Relaxed surfaces of BiSb2AsO6 (P-1)

Miller indices refer to the conventional cell with roughly a = 4.9 Å, b = 12.9 Å, c = 5.5 Å, alpha = 87.5°, beta = 90.7°, gamma = 95.4°. A slab's termination, or an adsorbate's site, needn't be the most stable one. Unless it was free, the lattice is the bulk crystal's, which may come from another functional.

A (1-10) slab (6 As, 6 Bi, 36 O and 12 Sb atoms), relaxed in r2SCAN:
60
Lattice="5.4497 0 0 0.4988 13.3198 0 0 0 27.3442" pbc="T T F"
Sb 3.986 4.367 7.316
O 2.287 5.401 7.601
As 2.243 11.006 7.796
O 3.73 11.962 7.78
Bi 1.051 1.364 8.289
O 0.281 3.394 8.4
O 3.086 3.004 8.528
O 4.884 5.743 8.45
Sb 4.73 8.118 8.632
O 1.241 12.232 8.658
Sb 1.197 5.108 9.187
O 2.85 10.037 9.185
O 4.653 0.936 9.333
O 1.026 7.419 9.421
O 5.609 9.783 9.404
Bi 4.804 11.777 9.617
As 3.639 2.212 10.049
O 2.095 1.34 10.132
O 3.674 7.771 10.263
Sb 1.94 8.792 10.568
Sb 3.923 5.843 12
O 2.186 6.857 12.311
O 3.264 0.006 12.489
As 2.225 12.44 12.556
Bi 1.033 2.831 12.991
O 0.244 4.829 13.178
O 4.844 7.201 13.152
O 0.751 0.373 13.388
O 3.011 4.582 13.376
Sb 4.707 9.585 13.412
Sb 1.125 6.501 13.932
O 4.582 2.393 13.956
O 2.821 11.504 13.968
O 0.988 8.885 14.192
O 5.588 11.257 14.166
Bi 4.799 13.255 14.353
As 3.608 3.646 14.788
O 2.07 2.76 14.855
O 3.646 9.229 15.033
Sb 1.909 10.243 15.344
Sb 3.892 7.294 16.777
O 2.158 8.315 17.082
O 3.239 1.426 17.212
As 1.695 0.554 17.295
Bi 1.029 4.309 17.727
O 5.673 6.303 17.94
O 4.807 8.667 17.923
O 0.681 1.831 18.011
O 2.983 6.049 18.159
Sb 4.636 10.978 18.158
O 4.591 3.854 18.686
Sb 1.103 7.968 18.712
O 2.746 13.082 18.817
O 0.948 10.343 18.894
O 5.551 12.692 18.944
Bi 4.282 1.402 19.056
As 3.59 5.08 19.549
O 2.103 4.124 19.564
O 3.546 10.685 19.744
Sb 1.847 11.719 20.028

A (100) slab (6 As, 6 Bi, 36 O and 12 Sb atoms), relaxed in r2SCAN:
60
Lattice="5.4497 0 0 0.5568 12.8448 0 0 0 28.5176" pbc="T T F"
Sb 4.849 8.235 7.317
As 2.243 11.118 7.52
O 1.064 7.245 7.732
O 3.73 12.049 7.806
O 2.886 9.695 8.407
O 5.618 9.581 8.494
O 3.795 7.239 8.673
O 1.305 11.987 8.804
Bi 1.107 1.562 9.222
Sb 3.993 4.844 9.345
Sb 2.022 7.976 9.289
Bi 4.809 11.312 9.479
O 4.632 0.884 9.963
O 0.34 3.403 10.038
O 2.247 5.647 10.04
O 3.091 3.154 10.189
O 4.917 5.608 10.939
O 2.141 0.93 10.964
As 3.683 1.794 11.183
Sb 1.187 4.651 11.384
Sb 4.767 7.74 12.176
As 2.271 10.646 12.423
O 1.035 6.775 12.614
O 3.807 11.502 12.674
O 2.866 9.263 13.396
O 3.701 6.76 13.516
O 5.627 8.98 13.523
O 1.303 11.526 13.65
Bi 1.043 1.119 14.119
Sb 1.961 7.568 14.201
Sb 3.929 4.343 14.317
Bi 4.847 10.793 14.399
O 4.587 0.385 14.867
O 0.264 2.932 14.995
O 2.189 5.152 15.001
O 3.024 2.649 15.122
O 2.084 0.409 15.844
O 4.855 5.137 15.904
As 3.619 1.265 16.095
Sb 1.123 4.171 16.342
Sb 4.704 7.26 17.133
As 2.208 10.117 17.335
O 0.973 6.304 17.579
O 3.75 10.982 17.554
O 2.799 8.758 18.328
O 3.644 6.265 18.477
O 5.551 8.509 18.479
O 1.258 11.027 18.554
Bi 1.081 0.6 19.038
Sb 3.868 3.935 19.229
Sb 1.897 7.067 19.172
Bi 4.784 10.35 19.296
O 5.142 12.77 19.714
O 2.095 4.672 19.845
O 0.273 2.331 20.024
O 3.005 2.217 20.111
O 2.717 12.707 20.712
O 4.827 4.666 20.786
As 3.647 0.793 20.997
Sb 1.042 3.677 21.201

A (010) slab (2 As, 2 Bi, 12 O and 4 Sb atoms), relaxed in r2SCAN:
20
Lattice="4.9416 0 0 -0.064 5.4493 0 0 0 25.4493" pbc="T T F"
O 2.023 4.014 7.257
O 3.13 1.524 7.584
Bi 1.291 0.443 7.829
As 3.119 3.134 8.331
O 1.954 2.581 9.589
O 1.507 5.315 9.803
Sb 0.813 3.407 11.103
Sb 2.871 0.68 11.178
O 1.439 1.717 12.04
O 2.254 4.396 12.059
O 3.843 0.51 13.391
O 4.657 3.19 13.41
Sb 0.343 1.5 14.346
Sb 3.226 4.227 14.272
O 4.526 5.041 15.646
O 4.143 2.326 15.86
As 2.978 1.773 17.118
Bi 4.806 4.463 17.62
O 2.967 3.383 17.865
O 4.074 0.892 18.192

A (011) slab (6 As, 6 Bi, 36 O and 12 Sb atoms), relaxed in r2SCAN:
60
Lattice="4.9416 0 0 1.1553 13.6965 0 0 0 29.0474" pbc="T T F"
Sb 1.421 6.555 7.247
O 1.178 12.671 7.236
As 4.568 0.681 7.561
O 3.24 6.291 8.02
O 1.075 1.373 8.193
O 0.845 5.041 8.347
O 1.41 8.009 8.54
Sb 4.01 4.287 8.755
Bi 5.701 11.703 9.043
O 4.113 0.149 9.37
O 2.892 11.735 9.576
Sb 2.999 7.612 9.771
O 4.851 3.12 10.253
Bi 0.798 1.228 10.424
O 3.881 5.483 10.386
O 1.995 9.736 10.959
O 1.615 7.115 11.115
As 2.857 11.254 11.299
O 1.47 12.378 11.54
Sb 0.466 4.975 11.649
Sb 0.834 8.599 12.267
O 4.357 1.101 12.361
O 4.719 6.434 12.899
As 3.278 2.355 12.973
O 4.358 3.784 12.981
O 2.23 8.152 13.595
O 1.5 10.613 13.554
Bi 5.674 12.661 13.578
Sb 3.308 5.996 14.21
O 2.549 13.523 14.314
O 3.484 2.126 14.733
Sb 2.725 9.653 14.838
Bi 0.359 2.987 15.47
O 4.532 5.036 15.493
O 3.802 7.497 15.453
O 1.314 9.215 16.149
O 1.675 11.864 16.066
As 2.755 13.293 16.075
O 0.52 0.852 16.687
Sb 5.199 7.049 16.781
Sb 5.567 10.674 17.398
O 4.562 3.27 17.507
As 3.176 4.394 17.749
O 4.418 8.534 17.933
O 4.038 5.913 18.088
Bi 4.079 0.725 18.623
O 2.152 10.166 18.661
O 1.182 12.528 18.794
Sb 3.034 8.037 19.276
O 3.141 3.913 19.472
O 0.764 1.803 19.677
Bi 5.273 3.946 20.005
Sb 2.022 11.361 20.292
O 4.623 7.64 20.508
O 5.188 10.608 20.7
O 3.802 0.58 20.855
O 2.793 9.358 21.027
As 0.309 1.271 21.487
O 4.855 2.977 21.812
Sb 4.612 9.094 21.801

A (11-1) slab (8 As, 8 Bi, 48 O and 16 Sb atoms), relaxed in r2SCAN with the first 28 atoms held:
80
Lattice="7.3134 0 0 3.6087 13.7129 0 0 0 28.3339" pbc="T T F"
Sb 4.222 6.859 11.779
O 6.675 12.879 11.943
Sb 8.206 6.695 12.024
O 3.825 1.853 12.094
O 2.357 7.871 12.806
Sb 5.29 3.028 12.876
O 3.116 10.558 12.958
Sb 1.96 2.864 13.121
O 8.393 5.288 13.39
As 6.728 13.255 13.695
O 1.941 0.893 13.777
O 3.65 3.591 13.915
Bi 3.509 12.864 13.866
O 7.609 9.988 14.097
O 5.478 12.119 14.237
O 5.829 4.803 14.419
Bi 9.578 9.243 14.468
O 7.537 7.501 14.557
As 6.358 8.852 14.639
O 1.085 3.106 14.944
Sb 7.518 5.529 15.213
O 9.97 11.549 15.376
O 7.121 0.523 15.528
Sb 4.188 5.366 15.458
O 5.653 6.541 16.24
Sb 1.273 1.699 16.31
O 6.412 9.228 16.391
Sb 5.256 1.535 16.555
Sb 8.062 6.118 6.859
O 6.419 6.892 7.533
O 7.913 4.381 7.768
As 8.043 11.493 8.015
O 9.011 13.007 8.09
O 2.002 6.469 8.351
Bi 3.66 12.168 8.439
Sb 5.117 7.961 8.533
O 9.422 10.585 8.595
Sb 1.984 4.718 9.288
O 6.405 9.223 9.268
O 0.622 0.293 9.365
O 7.12 11.897 9.551
Sb 5.887 4.273 9.661
O 5.126 6.588 9.988
O 6.112 2.247 10.068
Bi 3.972 0.433 10.427
O 7.649 4.82 10.429
O 4.143 11.246 10.508
As 7.203 1.017 10.773
Bi 6.234 10.515 10.92
O 2.532 6.06 11.02
O 4.178 8.802 11.065
O 9.502 13.562 11.116
As 2.913 10.069 11.231
O 5.081 4.428 11.502
O 4.397 3.966 16.832
As 10.174 12.038 17.103
O 3.585 8.544 17.218
O 6.946 2.333 17.314
O 8.909 13.304 17.269
Bi 6.853 11.592 17.414
As 2.275 7.377 17.561
O 8.944 10.86 17.826
O 1.829 3.574 17.905
Bi 5.507 7.961 17.907
O 4.353 1.806 18.346
O 3.367 6.147 18.266
Sb 3.591 4.121 18.673
O 5.967 10.209 18.783
Sb 7.495 3.676 19.046
O 8.856 8.101 18.969
O 6.681 12.884 19.066
O 3.664 11.521 19.739
Sb 4.361 0.433 19.801
Bi 9.427 9.939 19.895
O 7.476 1.925 19.983
O 4.076 9.099 20.244
As 5.044 10.614 20.319
O 1.565 4.013 20.566
O 3.06 1.502 20.801
Sb 1.417 2.276 21.475

A (120) slab (6 As, 6 Bi, 36 O and 12 Sb atoms), relaxed in r2SCAN:
60
Lattice="5.4497 0 0 0.6729 16.93 0 0 0 27.7242" pbc="T T F"
Bi 1.288 7.755 7.533
O 4.85 6.783 7.649
O 2.338 6.279 8.658
O 3.304 8.588 9.038
O 0.585 8.986 9.022
As 3.931 6.913 9.163
Sb 4.1 10.529 9.326
O 1.19 13.327 9.298
Sb 4.978 14.398 9.496
O 3.914 12.828 10.095
O 2.41 10.736 10.403
Bi 0.92 4.527 10.894
Sb 1.337 9.175 10.928
O 4.481 3.59 11.038
O 5.069 10.21 11.033
Sb 2.13 13.171 11.024
O 5.778 14.849 11.212
O 3.039 15.048 11.158
As 2.423 16.738 11.34
O 1.974 3.044 11.993
O 3.24 0.321 12.151
O 0.416 5.701 12.542
As 3.599 3.474 12.566
O 3.123 5.217 12.755
Sb 3.986 7.077 12.931
O 1.467 16.604 12.877
O 1.153 10.14 13.075
Bi 4.968 15.662 13.065
Sb 4.874 11.183 13.302
O 3.822 9.572 13.691
O 2.301 7.358 14.034
Sb 1.248 5.747 14.422
O 4.969 6.79 14.649
Bi 1.155 1.268 14.659
O 4.655 0.326 14.847
Sb 2.137 9.853 14.793
O 3 11.713 14.969
O 5.706 11.229 15.183
As 2.523 13.456 15.159
O 2.882 16.608 15.573
O 4.149 13.886 15.731
As 3.7 0.192 16.384
O 0.345 2.081 16.512
O 3.084 1.882 16.566
Sb 3.992 3.759 16.701
O 1.054 6.72 16.691
O 1.641 13.34 16.686
Sb 4.785 7.755 16.796
Bi 5.202 12.403 16.83
O 3.713 6.194 17.321
O 2.209 4.102 17.63
Sb 1.145 2.532 18.228
O 4.933 3.603 18.426
Sb 2.022 6.401 18.399
As 2.192 10.017 18.561
O 5.537 7.944 18.703
O 2.819 8.342 18.686
O 3.785 10.651 19.066
O 1.273 10.147 20.075
Bi 4.835 9.175 20.192

A (01-2) slab (10 As, 10 Bi, 60 O and 20 Sb atoms), relaxed in r2SCAN with the first 42 atoms held:
100
Lattice="4.9416 0 0 -2.4389 26.3964 0 0 0 29.2891" pbc="T T F"
O 0.666 13.196 11.686
O -1.949 24.375 12.323
O -0.257 4.689 12.543
O 2.709 11.006 12.51
O 0.097 17.951 12.618
Bi 0.217 0.45 12.663
O 2.881 21.618 12.774
O 1.769 8.688 12.886
As -0.486 13.911 12.859
Sb 1.579 16.785 13.291
Sb -0.857 20.062 13.293
Sb 3.231 3.636 13.356
Sb 0.795 6.914 13.359
As 2.861 9.787 13.79
O 0.606 15.011 13.763
O 4.435 2.08 13.876
O 2.278 5.747 14.031
Bi 2.157 23.248 13.987
O -0.335 12.693 14.14
O 2.632 19.009 14.106
O 1.885 25.719 14.326
O 1.709 10.503 14.963
O -1.013 23.529 15.15
O 0.962 17.213 15.183
O 3.755 4.079 15.258
Bi 1.437 12.974 15.302
O 1.598 7.745 15.413
As 3.172 0.039 15.499
O -1.954 21.211 15.526
Sb 0.296 2.912 15.93
Sb 2.802 6.19 15.933
Sb -0.491 16.16 15.996
Sb 2.015 19.437 15.999
O 4.264 1.138 16.403
As -0.861 22.311 16.43
O 0.713 14.604 16.516
Bi 0.874 9.375 16.627
O 1.349 5.136 16.746
O -1.444 18.271 16.671
O 0.885 25.216 16.779
O 0.602 11.847 16.966
O -2.013 23.026 17.603
Sb 3.881 5.658 8.003
O 0.722 6.495 8.137
Sb 1.32 8.394 8.163
As 1.324 12.035 8.325
O -0.341 3.705 8.409
O 3.115 7.645 8.676
O 0.756 13.722 8.746
O 4.483 1.012 8.793
O 0.111 10.974 8.94
As 3.525 2.452 9.15
Bi 1.34 25.583 9.586
O -1.571 24.926 9.833
O 2.252 11.927 9.915
O 3.833 5.62 10.026
O 1.229 18.978 10.034
O 1.397 8.769 10.105
O 2.487 22.405 10.192
Bi 1.978 14.301 10.33
Sb -0.179 17.761 10.575
Sb 0.44 4.412 10.695
O 4.149 2.784 10.806
Sb 2.987 7.59 10.816
As -1.222 23.53 10.873
O 0.937 16.079 11.036
Sb 1.758 20.707 11.113
Bi 0.87 10.843 11.192
O -1.495 19.637 11.431
O 3.49 0.009 11.47
O 1.529 6.432 11.508
O 4.504 3.393 17.781
O 2.543 9.817 17.819
O 0.147 16.585 17.858
Bi -2.217 25.379 18.098
Sb 1.836 15.515 18.176
O 2.657 20.143 18.253
As -0.125 12.692 18.416
Sb 3.046 2.236 18.473
O 1.884 7.041 18.483
Sb 0.651 5.414 18.594
Sb -1.168 18.461 18.714
Bi 1.616 21.921 18.959
O 1.107 13.817 19.097
O 4.636 1.057 19.185
O 2.199 4.206 19.263
O 2.365 17.244 19.255
O 1.342 24.295 19.374
O 0.223 11.296 19.456
Bi 2.254 10.64 19.703
As 2.508 7.374 20.139
O -1.458 25.248 20.349
O 1.55 8.814 20.496
O 2.838 22.5 20.543
O 2.918 2.181 20.613
O 1.432 6.121 20.88
As 2.27 24.187 20.965
Sb 4.713 1.432 21.126
O 0.369 3.331 21.153
Sb 2.152 4.168 21.287

A (01-2) slab (14 As, 14 Bi, 84 O and 28 Sb atoms), relaxed in r2SCAN with the first 42 atoms held:
140
Lattice="4.9416 0 0 -2.4389 26.3964 0 0 0 34.5688" pbc="T T F"
O 1.885 25.719 14.326
O 1.709 10.503 14.963
O -1.013 23.529 15.15
O 0.962 17.213 15.183
O 3.755 4.079 15.258
Bi 1.437 12.974 15.302
O 1.598 7.745 15.413
As 3.172 0.039 15.499
O -1.954 21.211 15.526
Sb 0.296 2.912 15.93
Sb 2.802 6.19 15.933
Sb -0.491 16.16 15.996
Sb 2.015 19.437 15.999
O 4.264 1.138 16.403
As -0.861 22.311 16.43
O 0.713 14.604 16.516
Bi 0.874 9.375 16.627
O 1.349 5.136 16.746
O -1.444 18.271 16.671
O 0.885 25.216 16.779
O 0.602 11.847 16.966
O -2.013 23.026 17.603
O 4.62 3.341 17.823
O 2.645 9.657 17.789
O 0.033 16.602 17.898
Bi -2.285 25.498 17.942
As -0.55 12.562 18.139
O 2.817 20.269 18.053
O 1.705 7.339 18.166
Sb 3.167 2.287 18.636
Sb 0.731 5.565 18.638
Sb 1.515 15.436 18.57
Sb -0.921 18.713 18.573
O 0.542 13.662 19.043
As 2.797 8.438 19.07
O 4.371 0.732 19.155
O 2.214 4.398 19.311
Bi 2.093 21.899 19.266
O -0.399 11.344 19.419
O 2.568 17.66 19.386
O 1.821 24.37 19.606
O 1.645 9.154 20.243
Sb 3.899 5.589 8.091
O 0.734 6.451 8.189
Sb 1.333 8.341 8.174
As 1.34 12.088 8.289
O -0.306 3.654 8.48
O 3.114 7.609 8.71
O 0.824 13.784 8.697
O 4.431 0.971 8.878
O 0.075 11.082 8.918
As 3.555 2.457 9.282
Bi 1.126 25.555 9.517
O -1.833 24.813 9.798
O 2.246 11.943 9.884
O 1.191 19.147 9.964
O 3.877 5.593 10.111
O 1.402 8.816 10.1
O 2.325 22.261 10.186
Bi 1.996 14.36 10.325
Sb -0.142 17.816 10.481
Sb 0.521 4.463 10.813
O 1.057 16.214 10.806
O 4.262 2.754 10.915
Sb 2.99 7.638 10.854
As -1.429 23.437 10.855
Bi 0.798 10.914 11.098
Sb 1.699 20.66 11.233
O 0.805 26.342 11.421
O 1.54 6.474 11.535
O -1.533 19.636 11.493
O 0.63 13.284 11.675
O 2.7 24.237 12.262
Bi 0.043 0.376 12.507
O 2.641 11.095 12.478
O 0.145 17.983 12.513
O -0.173 4.73 12.662
O 1.898 8.668 12.86
As -0.518 13.962 12.87
O -1.956 21.683 12.87
Sb 3.245 3.654 13.322
Sb 1.625 16.906 13.295
Sb -0.839 20.065 13.331
Sb 0.844 7.017 13.429
O 0.572 15.13 13.634
As 2.894 9.921 13.721
O 4.352 2.036 13.756
O 2.283 5.776 14.054
O 2.58 19.005 14.099
Bi 2.103 23.261 14.069
O -0.359 12.789 14.181
O -1.052 22.084 20.388
O 3.686 2.701 20.515
Bi 1.427 11.612 20.5
O 0.95 15.869 20.47
O 1.617 6.44 20.813
As 0.636 24.952 20.848
O 2.958 19.743 20.935
Sb 0.183 1.46 21.14
Sb 2.724 4.823 21.247
Sb -0.573 14.808 21.238
Sb 1.905 17.967 21.273
O 0.545 13.191 21.699
As -0.893 20.911 21.699
O 1.632 26.205 21.709
O 1.2 3.747 21.907
Bi 0.984 8.1 22.062
O -1.556 16.89 22.056
O 0.889 23.778 22.091
O 0.83 10.637 22.306
O 2.9 21.589 22.894
O 4.429 2.003 23.034
O 2.725 8.531 23.148
O 0.122 15.237 23.075
Sb 1.831 14.213 23.336
Bi -2.21 23.959 23.471
Sb 2.979 0.839 23.714
O 1.707 5.723 23.654
As 0.018 11.436 23.714
Sb 0.506 4.014 23.756
O 2.473 18.659 23.763
Sb -1.27 17.057 24.088
Bi 1.534 20.514 24.244
O 1.205 12.612 24.383
O 2.092 2.884 24.458
O 2.128 26.057 24.469
O 2.339 15.726 24.605
O 1.284 22.931 24.685
O 0.421 10.06 24.77
Bi 2.404 9.318 25.052
As 2.414 6.019 25.287
O 1.538 7.506 25.691
O -1.487 23.791 25.651
O 2.855 0.868 25.859
O 2.706 21.089 25.871
O 1.333 4.823 26.089
As 2.19 22.785 26.28
Sb 4.636 0.136 26.395
O 0.294 2.026 26.38
Sb 2.07 2.888 26.478
